Relaxed point defects in GaIn4Na5Mg10Te20 (Pmn21)

Each is one defect in a periodic cell, named by the atoms that it adds and removes. Nearby atoms may have rearranged, and its site needn't be the most stable one. Unless it was free, the lattice is the bulk crystal's, which may come from another functional.

Mg in place of one Na atom (Ga4In16Mg41Na19Te80, charge +1), relaxed in r2SCAN+rVV10:
160
Lattice="0 7.8857 -7.5256 0 7.8857 7.5256 47.4054 0 0" pbc="T T T"
Te 23.69 6.27 -4.923
Te 21.253 10.531 -4.756
Te 26.135 10.536 -4.753
Te 4.735 6.285 -4.731
Te 14.191 6.277 -4.724
Te 33.168 6.287 -4.715
Te 42.712 6.283 -4.727
Te 7.181 10.505 -4.706
Te 11.705 10.514 -4.721
Te 16.704 10.534 -4.733
Te 30.684 10.532 -4.742
Te 35.683 10.539 -4.738
Te 40.249 10.525 -4.724
Te 2.132 10.563 -4.743
Te 45.299 10.556 -4.746
Te 9.464 6.561 -4.515
Te 18.979 6.574 -4.506
Te 28.405 6.578 -4.515
Te 37.941 6.589 -4.519
Te 0.013 6.805 -4.515
Mg 16.641 5.247 -3.78
Mg 21.372 5.247 -3.775
Mg 30.764 5.242 -3.751
Mg 40.282 5.247 -3.768
Mg 2.263 5.302 -3.799
Mg 26.052 5.252 -3.789
Mg 35.581 5.252 -3.759
Mg 45.122 5.295 -3.764
Na 14.236 9.141 -3.802
Na 23.717 9.064 -3.796
Na 4.606 9.158 -3.807
Na 33.182 9.151 -3.791
Na 42.764 9.157 -3.799
In 19.003 9.272 -3.752
In 28.414 9.273 -3.755
Ga -0.004 9.354 -3.789
Mg 7.115 5.26 -3.747
Mg 11.811 5.267 -3.735
In 9.448 9.235 -3.742
In 37.952 9.281 -3.744
Te 0.027 1.627 -1.161
Te 0.021 9.501 -1.156
Te 9.467 1.551 -1.009
Te 18.975 1.617 -0.965
Te 28.401 1.603 -0.965
Te 37.946 1.599 -0.952
Te 2.558 5.224 -1.005
Te 16.409 5.234 -0.986
Te 21.556 5.221 -0.978
Te 25.807 5.214 -0.985
Te 30.866 5.248 -0.964
Te 35.433 5.233 -0.973
Te 40.436 5.239 -0.979
Te 44.997 5.243 -0.979
Te 18.982 9.485 -0.961
Te 28.401 9.488 -0.964
Te 37.945 9.485 -0.952
Te 2.49 13.143 -0.986
Te 7.066 13.108 -1.009
Te 11.896 13.094 -1.017
Te 21.56 13.102 -0.981
Te 25.81 13.101 -0.986
Te 30.865 13.133 -0.964
Te 35.433 13.118 -0.974
Te 40.433 13.124 -0.98
Te 44.987 13.123 -0.987
Te 16.485 13.153 -0.962
Te 7.14 5.302 -0.91
Te 11.808 5.305 -0.9
Te 9.467 9.295 -0.885
Te 23.692 1.078 -0.763
Te 33.171 1.296 -0.756
Te 42.711 1.308 -0.753
Te 23.694 8.964 -0.763
Te 4.729 9.213 -0.762
Te 14.216 9.207 -0.764
Te 33.171 9.182 -0.756
Te 42.709 9.194 -0.753
Te 4.76 1.321 -0.732
Te 14.185 1.311 -0.734
Na 19.027 6.592 -0.059
Na 0.04 6.695 -0.05
Mg 2.347 2.628 -0.008
Mg 7.108 2.624 0.024
Mg 11.835 2.619 0.012
Mg 16.585 2.634 0.014
Mg 21.446 2.592 -0.024
Mg 25.978 2.588 -0.011
Mg 30.821 2.64 -0.004
Mg 35.522 2.633 0.001
Mg 40.34 2.642 0.016
Mg 45.055 2.637 -0.027
Ga 23.698 6.418 -0.029
In 4.744 6.549 0.047
In 33.154 6.49 0.02
In 42.7 6.498 0.009
Mg 9.471 6.616 -0.014
Na 28.338 6.611 -0.038
Na 37.927 6.621 -0.029
Mg 2.326 10.538 -0.013
Mg 7.053 10.526 0.019
Mg 11.888 10.515 0.012
Mg 16.609 10.543 0.01
Mg 21.447 10.474 -0.023
Mg 25.979 10.474 -0.011
Mg 30.821 10.525 -0.003
Mg 35.522 10.519 0.001
Mg 40.339 10.528 0.016
Mg 45.053 10.52 -0.027
Ga 23.699 14.303 -0.03
In 4.766 14.38 -0.003
In 14.19 14.37 0.003
In 33.154 14.375 0.019
In 42.697 14.383 0.007
Na 9.486 14.52 0.012
Na 19.069 14.505 -0.034
Na 28.339 14.498 -0.037
Na 37.925 14.507 -0.028
Na 47.399 14.597 -0.029
In 14.21 6.545 0.057
Te 23.692 6.271 2.603
Te 4.723 6.278 2.817
Te 14.213 6.289 2.829
Te 33.168 6.287 2.81
Te 42.712 6.282 2.799
Te 9.465 6.609 2.831
Te 7.134 10.535 2.811
Te 16.705 10.53 2.789
Te 21.254 10.533 2.769
Te 26.135 10.537 2.773
Te 30.684 10.531 2.784
Te 35.683 10.539 2.787
Te 40.249 10.525 2.801
Te 2.139 10.56 2.779
Te 11.746 10.553 2.8
Te 45.298 10.558 2.779
Te 18.987 6.579 3.001
Te 28.405 6.578 3.01
Te 37.941 6.589 3.007
Te 0.011 6.811 2.993
Mg 7.118 5.238 3.734
Mg 11.816 5.241 3.727
Mg 21.373 5.248 3.747
Mg 2.239 5.296 3.749
Mg 26.053 5.252 3.737
Na 23.716 9.064 3.73
Na 33.181 9.15 3.734
Na 42.765 9.157 3.726
In 9.448 9.326 3.721
Ga -0.002 9.356 3.732
Mg 16.669 5.242 3.771
Mg 30.765 5.243 3.775
Mg 40.281 5.247 3.757
Mg 35.581 5.252 3.766
Mg 45.124 5.298 3.756
Na 4.596 9.144 3.753
Na 14.248 9.146 3.755
In 19.004 9.272 3.771
In 28.414 9.274 3.771
In 37.952 9.281 3.782

Ga in place of one Te atom (Ga5In16Mg40Na20Te79, charge +1), relaxed in r2SCAN+rVV10:
160
Lattice="0 7.8857 -7.5256 0 7.8857 7.5256 47.4054 0 0" pbc="T T T"
Te 23.657 6.268 -4.902
Te 42.759 6.25 -4.725
Te 4.842 6.27 -4.694
Te 33.181 6.279 -4.715
Te 14.207 6.423 -4.681
Te 16.61 10.42 -4.669
Te 2.212 10.54 -4.704
Te 7.379 10.502 -4.691
Te 21.166 10.525 -4.728
Te 26.112 10.545 -4.732
Te 30.669 10.545 -4.74
Te 35.694 10.522 -4.734
Te 40.276 10.495 -4.719
Te 45.366 10.524 -4.738
Te 18.948 6.517 -4.474
Te 28.388 6.585 -4.51
Te 37.969 6.564 -4.514
Te 0.092 6.775 -4.509
Te 9.635 7.016 -4.211
Na 13.838 9.381 -3.928
Mg 21.354 5.214 -3.753
Mg 35.599 5.238 -3.757
Mg 40.322 5.221 -3.769
Mg 2.355 5.288 -3.779
Mg 26.032 5.265 -3.774
Mg 30.763 5.257 -3.752
Mg 45.185 5.268 -3.769
Na 23.673 9.077 -3.795
Na 42.82 9.136 -3.805
Na 4.737 9.165 -3.796
Na 33.175 9.153 -3.794
Ga 0.064 9.319 -3.771
Mg 16.58 5.246 -3.743
Mg 11.816 5.399 -3.722
In 18.948 9.209 -3.714
In 28.401 9.284 -3.75
In 37.97 9.261 -3.746
In 10.125 9.985 -3.701
Mg 7.327 5.487 -3.649
Mg 12.01 2.497 -1.46
Te 0.04 1.585 -1.143
Te 0.06 9.449 -1.139
Te 28.395 1.617 -0.96
Te 37.954 1.595 -0.956
Te 2.59 5.216 -0.983
Te 21.547 5.202 -0.958
Te 25.795 5.226 -0.965
Te 35.44 5.234 -0.969
Te 40.465 5.215 -0.977
Te 45.031 5.207 -0.981
Te 30.869 5.255 -0.963
Te 28.393 9.498 -0.958
Te 37.954 9.481 -0.955
Te 21.534 13.106 -0.962
Te 25.792 13.105 -0.966
Te 30.867 13.141 -0.963
Te 35.439 13.116 -0.973
Te 40.461 13.102 -0.973
Te 45.029 13.089 -0.98
Te 7.088 13.214 -0.984
Te 9.474 1.449 -0.904
Te 18.986 1.582 -0.95
Te 11.915 5.183 -0.913
Te 16.506 5.229 -0.938
Te 18.965 9.473 -0.931
Te 2.513 13.048 -0.945
Te 11.947 13.039 -0.883
Te 16.507 13.062 -0.925
Te 4.651 1.245 -0.77
Te 33.174 1.302 -0.755
Te 7.112 5.106 -0.838
Te 14.154 9.088 -0.757
Te 33.173 9.189 -0.752
Te 42.739 9.167 -0.751
Te 9.538 9.788 -0.842
Te 23.689 1.079 -0.737
Te 42.731 1.278 -0.744
Te 23.676 8.964 -0.747
Te 4.831 9.168 -0.73
Te 14.295 1.259 -0.647
Na 9.484 6.915 -0.606
Mg 2.322 2.636 0.029
Mg 21.44 2.579 0.006
Mg 25.975 2.599 0.008
Mg 30.823 2.647 -0.004
Mg 35.533 2.632 0.003
Mg 40.361 2.617 0.019
Mg 45.078 2.604 -0.02
Ga 23.68 6.418 -0.007
In 33.162 6.494 0.019
In 42.737 6.469 0.004
Na 0.077 6.641 -0.032
Na 19.067 6.605 -0.002
Na 28.339 6.615 -0.038
Na 37.951 6.614 -0.035
Mg 2.39 10.44 0.008
Mg 16.544 10.441 0.019
Mg 21.43 10.477 -0.007
Mg 25.969 10.477 0.005
Mg 30.82 10.533 -0.005
Mg 35.533 10.516 0.004
Mg 40.366 10.5 0.013
Mg 45.093 10.484 -0.019
In 4.753 14.338 0.033
In 14.242 14.308 0.036
Ga 23.68 14.303 -0.01
In 42.737 14.35 0.01
In 33.163 14.378 0.018
Na 19.045 14.485 0.015
Na 28.335 14.505 -0.038
Na 37.945 14.501 -0.032
Na 0.05 14.554 -0.019
Mg 6.944 2.464 0.057
Mg 16.657 2.651 0.075
In 14.23 6.402 0.086
In 4.805 6.488 0.093
Mg 7.074 10.64 0.064
Mg 11.961 10.482 0.254
Na 9.525 14.395 0.34
Ga 9.543 3.999 1.077
Te 23.637 6.241 2.623
Te 42.75 6.242 2.795
Te 33.175 6.28 2.811
Te 9.465 6.53 2.805
Te 2.184 10.544 2.801
Te 16.597 10.516 2.81
Te 21.203 10.5 2.787
Te 26.102 10.544 2.793
Te 30.666 10.544 2.785
Te 35.693 10.521 2.792
Te 40.272 10.498 2.801
Te 45.339 10.523 2.792
Te 14.03 5.93 2.854
Te 4.729 6.368 2.874
Te 7.277 10.757 2.858
Te 18.876 6.566 3.042
Te 28.382 6.587 3.018
Te 37.966 6.566 3.01
Te 0.057 6.784 3.011
Te 11.814 10.494 3.124
Na 23.689 9.038 3.746
Na 42.793 9.121 3.734
Na 33.173 9.153 3.728
Ga 0.046 9.33 3.749
Na 4.746 9.28 3.706
Mg 16.599 5.135 3.805
Mg 7.079 5.23 3.75
Mg 21.295 5.248 3.766
Mg 35.595 5.24 3.765
Mg 40.314 5.22 3.759
Mg 2.289 5.282 3.787
Mg 26.027 5.263 3.752
Mg 30.757 5.258 3.774
Mg 45.169 5.266 3.761
Na 14.391 8.779 3.809
In 9.349 9.2 3.786
In 18.924 9.278 3.78
In 28.396 9.288 3.774
In 37.97 9.263 3.779
Mg 11.584 4.967 3.856

Ga in place of one Te atom (Ga5In16Mg40Na20Te79, charge +3), loosely relaxed in r2SCAN+rVV10:
160
Lattice="0 7.8857 -7.5256 0 7.8857 7.5256 47.4054 0 0" pbc="T T T"
Te 23.666 6.353 -4.961
Te 33.176 6.276 -4.817
Te 42.755 6.364 -4.791
Te 30.663 10.547 -4.835
Te 35.691 10.544 -4.831
Te 40.272 10.547 -4.814
Te 21.004 10.622 -4.829
Te 26.086 10.553 -4.82
Te 45.472 10.617 -4.833
Te 4.834 5.944 -4.723
Te 0.141 6.895 -4.668
Te 2.349 10.657 -4.693
Te 14.153 6.066 -4.587
Te 28.388 6.596 -4.616
Te 37.966 6.601 -4.635
Te 18.865 6.681 -4.644
Te 16.404 10.677 -4.568
Te 7.155 10.589 -4.514
Te 11.514 11.014 -4.493
Te 9.525 6.753 -4.171
Na 13.851 8.964 -4.225
Na 4.682 8.807 -3.956
Mg 26.033 5.282 -3.864
Mg 35.607 5.274 -3.851
Mg 40.319 5.279 -3.872
Mg 21.32 5.382 -3.85
Mg 45.182 5.411 -3.856
Na 23.568 9.187 -3.909
Na 33.174 9.159 -3.899
In 28.385 9.294 -3.852
In 37.973 9.295 -3.85
Na 42.849 9.268 -3.912
Mg 2.224 5.29 -3.781
Mg 30.753 5.269 -3.844
Ga 0.136 9.418 -3.821
Mg 16.71 5.228 -3.713
In 18.822 9.337 -3.722
Mg 11.743 5.233 -3.475
Mg 7.258 5.287 -3.485
In 9.459 9.455 -3.382
Mg 13.807 12.125 -3.053
Mg 5.304 12.198 -3.089
Te 3.026 12.879 -1.299
Te 0.106 1.523 -1.175
Te 0.103 9.579 -1.198
Te 16.025 12.955 -1.213
Te 7.207 13.165 -1.162
Te 28.357 1.625 -1.06
Te 37.975 1.628 -1.053
Te 21.488 5.224 -1.056
Te 25.77 5.243 -1.058
Te 30.861 5.239 -1.058
Te 35.453 5.228 -1.066
Te 40.488 5.259 -1.081
Te 45.077 5.253 -1.075
Te 28.363 9.519 -1.062
Te 37.977 9.514 -1.059
Te 11.864 13.15 -1.111
Te 25.736 13.129 -1.063
Te 35.446 13.11 -1.064
Te 40.514 13.145 -1.069
Te 18.839 1.55 -0.95
Te 2.552 5.252 -0.999
Te 21.494 13.123 -0.973
Te 30.855 13.131 -1.049
Te 45.073 13.159 -1.002
Te 33.165 1.29 -0.856
Te 16.452 5.256 -0.927
Te 14.072 9.158 -0.932
Te 33.166 9.174 -0.857
Te 42.778 9.204 -0.852
Te 18.892 9.539 -0.946
Te 23.61 1.119 -0.81
Te 42.772 1.352 -0.829
Te 23.619 8.976 -0.85
Te 4.886 9.148 -0.816
Te 9.476 1.193 -0.709
Te 7.214 5.136 -0.726
Te 11.792 5.167 -0.726
Te 4.764 1.316 -0.61
Te 9.484 9.335 -0.594
Te 14.122 1.321 -0.412
Na 18.83 14.346 -0.244
Na 0.296 14.389 -0.235
Na 37.958 14.512 -0.165
Mg 21.34 2.591 -0.097
Mg 25.936 2.615 -0.081
Mg 30.801 2.621 -0.098
Mg 35.529 2.615 -0.093
Mg 45.133 2.642 -0.119
Mg 40.374 2.666 -0.073
Ga 23.649 6.426 -0.113
In 33.161 6.472 -0.089
In 42.758 6.502 -0.094
Na 28.336 6.628 -0.135
Na 37.955 6.631 -0.141
Na 19.061 6.652 -0.051
Na 0.031 6.773 -0.112
Mg 25.929 10.491 -0.102
Mg 30.806 10.511 -0.094
Mg 35.531 10.498 -0.091
Mg 40.387 10.538 -0.087
Mg 45.076 10.55 -0.06
Ga 23.654 14.348 -0.064
In 33.159 14.36 -0.084
In 42.752 14.433 -0.054
Na 28.309 14.502 -0.142
Mg 2.324 2.669 0.026
In 4.847 6.433 0.013
In 14.149 6.47 0.026
Mg 2.459 10.389 -0.021
Mg 16.455 10.411 -0.002
Mg 21.422 10.492 -0.031
Mg 11.871 10.543 0.138
Mg 7.119 10.578 0.141
In 4.935 14.42 0.086
Mg 7.121 2.512 0.227
Mg 16.565 2.693 0.152
In 14.075 14.389 0.204
Mg 11.746 2.576 0.292
Na 9.513 14.026 0.554
Na 9.494 6.532 0.717
Te 23.68 6.296 2.526
Te 33.174 6.271 2.705
Te 42.729 6.299 2.702
Te 30.667 10.547 2.695
Te 35.685 10.547 2.697
Te 2.171 10.574 2.746
Te 26.085 10.565 2.685
Te 40.275 10.553 2.698
Te 4.73 6.488 2.797
Te 14.203 6.505 2.828
Te 16.6 10.545 2.771
Te 21.182 10.646 2.76
Te 45.334 10.647 2.753
Te 28.398 6.607 2.916
Te 37.954 6.613 2.908
Te 47.306 6.888 2.927
Te 7.214 10.599 2.944
Te 11.797 10.564 2.941
Te 19.108 6.696 2.996
Mg 2.191 5.518 3.463
Mg 16.73 5.529 3.491
Na 33.174 9.153 3.63
Na 42.783 9.183 3.645
Mg 26.053 5.278 3.654
Mg 30.754 5.267 3.69
Mg 35.6 5.268 3.677
Mg 40.291 5.272 3.664
Mg 45.078 5.3 3.75
Na 23.66 9.106 3.67
In 28.378 9.309 3.674
In 37.974 9.313 3.681
Ga 0.003 9.415 3.706
Mg 21.44 5.265 3.771
In 18.949 9.382 3.765
Na 4.626 9.301 3.889
In 9.493 9.359 3.919
Na 14.268 9.238 4.101
Ga 9.566 6.607 4.882

Ga in place of one Te atom (Ga5In16Mg40Na20Te79, charge -1), loosely relaxed in r2SCAN+rVV10:
160
Lattice="0 7.8857 -7.5256 0 7.8857 7.5256 47.4054 0 0" pbc="T T T"
Te 23.653 6.285 -4.907
Te 8.005 10.645 -4.82
Te 21.123 10.552 -4.753
Te 33.167 6.281 -4.691
Te 42.746 6.284 -4.703
Te 4.729 6.445 -4.686
Te 2.28 10.491 -4.672
Te 16.551 10.49 -4.704
Te 26.084 10.531 -4.728
Te 30.654 10.538 -4.715
Te 35.694 10.533 -4.713
Te 40.286 10.511 -4.701
Te 45.409 10.554 -4.734
Te 14.202 6.552 -4.65
Te 9.434 6.418 -4.494
Te 18.917 6.558 -4.528
Te 28.38 6.582 -4.497
Te 37.965 6.577 -4.487
Te 0.063 6.782 -4.499
Na 5.227 9.407 -4.061
Na 13.596 9.559 -4.063
Mg 11.844 5.203 -3.919
Mg 7.075 5.194 -3.797
Mg 2.378 5.283 -3.766
Mg 21.276 5.257 -3.802
Mg 25.99 5.265 -3.768
Mg 45.205 5.29 -3.764
Na 23.571 9.101 -3.798
Na 33.169 9.161 -3.778
Na 42.879 9.179 -3.793
Ga 0.128 9.327 -3.758
In 18.842 9.25 -3.755
Mg 40.34 5.242 -3.74
Mg 16.502 5.276 -3.74
Mg 30.738 5.254 -3.739
Mg 35.597 5.251 -3.742
In 28.364 9.283 -3.738
In 37.986 9.281 -3.728
In 10.309 8.998 -3.519
Te 0.08 1.614 -1.151
Te 9.428 1.569 -1.186
Te 12.039 5.112 -1.15
Te 0.061 9.512 -1.127
Te 18.931 1.613 -0.973
Te 2.451 5.206 -0.978
Te 6.976 5.212 -1.02
Te 21.544 5.223 -0.992
Te 25.8 5.231 -0.962
Te 35.435 5.24 -0.953
Te 45.012 5.227 -0.97
Te 16.537 5.26 -0.958
Te 4.715 9.158 -0.957
Te 18.921 9.505 -0.965
Te 2.505 13.138 -0.961
Te 7.04 13.09 -1.043
Te 16.475 13.113 -0.967
Te 21.538 13.115 -0.982
Te 25.788 13.115 -0.966
Te 35.433 13.124 -0.954
Te 45.013 13.117 -0.972
Te 28.376 1.622 -0.946
Te 37.96 1.611 -0.932
Te 40.449 5.239 -0.95
Te 30.857 5.255 -0.946
Te 14.149 9.147 -0.924
Te 28.376 9.513 -0.945
Te 37.958 9.497 -0.932
Te 11.957 13.094 -0.869
Te 30.856 13.142 -0.946
Te 40.453 13.125 -0.949
Te 14.202 1.298 -0.769
Te 23.647 8.978 -0.751
Te 9.432 9.241 -0.799
Te 23.65 1.097 -0.748
Te 33.164 1.312 -0.717
Te 42.748 1.311 -0.726
Te 33.163 9.196 -0.725
Te 42.737 9.187 -0.734
Te 4.818 1.326 -0.593
In 14.171 6.467 -0.058
Mg 7.071 10.467 -0.097
Mg 16.434 10.494 -0.051
Na 18.977 14.497 -0.054
Mg 11.755 2.548 -0.02
Mg 2.429 2.629 0.042
Mg 21.345 2.598 -0.01
Mg 25.917 2.598 -0.001
Mg 30.791 2.646 0.021
Mg 35.537 2.637 0.025
Mg 40.391 2.636 0.029
Mg 45.152 2.62 -0.005
Mg 7.236 2.668 0.039
Mg 16.507 2.664 0.023
Na 9.574 6.352 -0.03
Ga 23.653 6.425 -0.025
In 4.746 6.508 -0.042
In 33.15 6.493 0.035
In 42.745 6.485 0.027
Na 19.026 6.641 -0.019
Na 28.311 6.632 -0.02
Na 37.949 6.624 -0.006
Na 0.062 6.719 -0.015
Mg 11.79 10.439 0.002
Mg 2.461 10.513 -0.04
Mg 21.344 10.484 -0.015
Mg 25.912 10.483 -0.006
Mg 30.794 10.532 0.02
Mg 35.534 10.521 0.023
Mg 40.388 10.521 0.028
Mg 45.126 10.511 -0.001
Ga 23.651 14.318 -0.018
In 4.819 14.357 0.044
In 33.15 14.378 0.038
In 42.747 14.379 0.027
Na 28.3 14.509 -0.03
Na 37.949 14.509 -0.012
Na 0.071 14.597 -0.011
Na 9.47 14.589 0.036
In 14.223 14.399 0.083
Ga 10.935 3.18 2.423
Te 23.64 6.262 2.612
Te 14.108 6.077 2.734
Te 4.786 6.179 2.749
Te 6.951 10.538 2.677
Te 33.167 6.282 2.83
Te 42.756 6.261 2.82
Te 2.269 10.516 2.793
Te 11.812 10.479 2.755
Te 16.549 10.549 2.763
Te 21.167 10.536 2.772
Te 26.088 10.538 2.792
Te 30.659 10.535 2.809
Te 35.693 10.531 2.812
Te 40.285 10.512 2.825
Te 45.366 10.546 2.798
Te 9.488 6.766 2.934
Te 18.903 6.61 3.022
Te 28.377 6.582 3.033
Te 37.967 6.577 3.042
Te 0.085 6.797 3.023
In 9.35 9.448 3.569
Mg 7.297 5.266 3.681
Mg 21.253 5.271 3.736
Na 14.161 8.91 3.74
Na 23.606 9.07 3.729
Na 42.854 9.145 3.742
Ga 0.119 9.358 3.736
Mg 16.541 5.229 3.763
Mg 40.341 5.24 3.787
Mg 2.365 5.254 3.771
Mg 25.986 5.259 3.754
Mg 30.739 5.256 3.787
Mg 35.597 5.254 3.783
Mg 45.227 5.293 3.757
Na 33.169 9.159 3.757
In 18.84 9.324 3.755
In 28.365 9.287 3.785
In 37.986 9.282 3.798
Mg 11.609 5.244 3.908
Na 4.699 8.982 3.914

Ga in place of one Te atom (Ga5In16Mg40Na20Te79, charge +2, atomic moments summing to 0.6 μB), relaxed in r2SCAN+rVV10:
160
Lattice="0 7.8857 -7.5256 0 7.8857 7.5256 47.4054 0 0" pbc="T T T"
Te 23.666 6.351 -4.96
Te 33.171 6.3 -4.812
Te 42.751 6.355 -4.788
Te 30.65 10.548 -4.837
Te 35.705 10.548 -4.839
Te 40.275 10.54 -4.81
Te 21.024 10.608 -4.819
Te 26.084 10.55 -4.817
Te 45.456 10.612 -4.832
Te 4.815 5.984 -4.7
Te 0.129 6.888 -4.673
Te 2.336 10.649 -4.7
Te 14.169 6.112 -4.56
Te 28.385 6.591 -4.609
Te 37.965 6.596 -4.62
Te 18.869 6.676 -4.637
Te 16.434 10.685 -4.575
Te 7.166 10.622 -4.529
Te 11.514 11.019 -4.504
Te 9.526 6.768 -4.179
Na 13.864 9.012 -4.235
Na 4.712 8.843 -3.959
Mg 26.037 5.275 -3.867
Mg 35.589 5.266 -3.859
Mg 40.309 5.27 -3.867
Mg 45.179 5.406 -3.858
Na 23.582 9.181 -3.902
Na 33.175 9.178 -3.908
Na 42.841 9.252 -3.9
Mg 2.224 5.288 -3.782
Mg 30.763 5.263 -3.848
Mg 21.322 5.383 -3.846
In 28.385 9.285 -3.845
In 37.969 9.289 -3.841
Ga 0.128 9.414 -3.828
Mg 16.702 5.228 -3.702
In 18.827 9.335 -3.721
Mg 11.743 5.239 -3.478
Mg 7.263 5.29 -3.491
In 9.458 9.463 -3.377
Mg 5.328 12.233 -3.074
Mg 13.793 12.158 -3.023
Te 2.996 12.886 -1.297
Te 0.104 1.529 -1.179
Te 0.089 9.566 -1.202
Te 16.059 12.964 -1.203
Te 28.357 1.624 -1.057
Te 21.487 5.227 -1.052
Te 25.761 5.243 -1.059
Te 35.441 5.239 -1.072
Te 30.863 5.254 -1.061
Te 40.489 5.26 -1.076
Te 45.073 5.253 -1.076
Te 28.364 9.514 -1.055
Te 37.974 9.51 -1.05
Te 7.161 13.142 -1.103
Te 11.904 13.118 -1.063
Te 25.734 13.132 -1.061
Te 30.86 13.143 -1.056
Te 35.436 13.126 -1.069
Te 40.514 13.144 -1.068
Te 18.846 1.553 -0.95
Te 37.975 1.616 -1.047
Te 2.552 5.244 -0.999
Te 21.488 13.134 -0.973
Te 45.072 13.165 -0.999
Te 33.161 1.309 -0.856
Te 16.459 5.252 -0.911
Te 14.079 9.145 -0.93
Te 33.164 9.19 -0.858
Te 18.899 9.541 -0.944
Te 23.611 1.126 -0.807
Te 9.475 1.17 -0.813
Te 42.767 1.354 -0.825
Te 23.622 8.982 -0.842
Te 4.876 9.143 -0.821
Te 42.772 9.207 -0.841
Te 7.229 5.151 -0.721
Te 11.781 5.171 -0.719
Te 4.769 1.311 -0.612
Te 9.48 9.336 -0.59
Te 14.121 1.314 -0.413
Na 0.304 14.393 -0.246
Na 18.823 14.353 -0.237
Mg 21.34 2.594 -0.089
Mg 25.947 2.617 -0.077
Mg 30.802 2.644 -0.103
Mg 35.528 2.634 -0.103
Mg 45.13 2.641 -0.12
Mg 40.358 2.668 -0.068
Ga 23.647 6.43 -0.108
In 33.159 6.493 -0.084
In 42.756 6.504 -0.087
Na 28.337 6.624 -0.133
Na 37.943 6.631 -0.14
Na 19.062 6.656 -0.058
Na 0.04 6.761 -0.117
Mg 25.942 10.496 -0.097
Mg 30.81 10.532 -0.103
Mg 35.526 10.52 -0.101
Mg 40.373 10.54 -0.081
Mg 45.074 10.554 -0.064
Ga 23.653 14.356 -0.064
In 33.156 14.385 -0.08
In 42.746 14.436 -0.051
Na 28.319 14.505 -0.14
Na 37.949 14.507 -0.146
Mg 2.339 2.659 0.018
In 4.854 6.429 0.007
In 14.143 6.458 0.029
Mg 2.453 10.392 -0.036
Mg 16.451 10.41 -0.005
Mg 21.425 10.502 -0.029
Mg 16.554 2.682 0.145
In 4.914 14.413 0.104
Mg 7.157 2.499 0.196
Mg 11.879 10.532 0.162
Mg 7.106 10.569 0.165
In 14.088 14.376 0.221
Mg 11.71 2.553 0.265
Na 9.518 14.084 0.528
Na 9.5 6.542 0.797
Te 23.681 6.291 2.53
Te 33.17 6.291 2.709
Te 42.725 6.299 2.709
Te 30.661 10.55 2.689
Te 35.701 10.55 2.688
Te 40.278 10.547 2.704
Te 2.176 10.569 2.739
Te 26.087 10.558 2.689
Te 45.334 10.643 2.749
Te 4.703 6.494 2.792
Te 14.218 6.514 2.833
Te 16.607 10.544 2.773
Te 21.198 10.643 2.766
Te 28.396 6.602 2.92
Te 37.952 6.606 2.91
Te 47.3 6.888 2.92
Te 7.243 10.612 2.946
Te 11.763 10.579 2.942
Te 19.119 6.698 2.986
Mg 2.181 5.507 3.465
Mg 16.738 5.535 3.503
Na 33.178 9.165 3.622
Na 42.782 9.182 3.648
Mg 26.06 5.273 3.654
Mg 30.764 5.259 3.682
Mg 35.585 5.263 3.671
Mg 40.281 5.264 3.662
In 9.489 9.146 3.748
Na 23.678 9.094 3.674
In 28.387 9.302 3.677
In 37.97 9.302 3.684
Ga 0.01 9.415 3.7
Mg 21.44 5.259 3.769
Mg 45.076 5.299 3.751
In 18.956 9.384 3.764
Na 4.665 9.318 3.879
Na 14.233 9.265 4.085
Ga 9.558 6.444 4.849
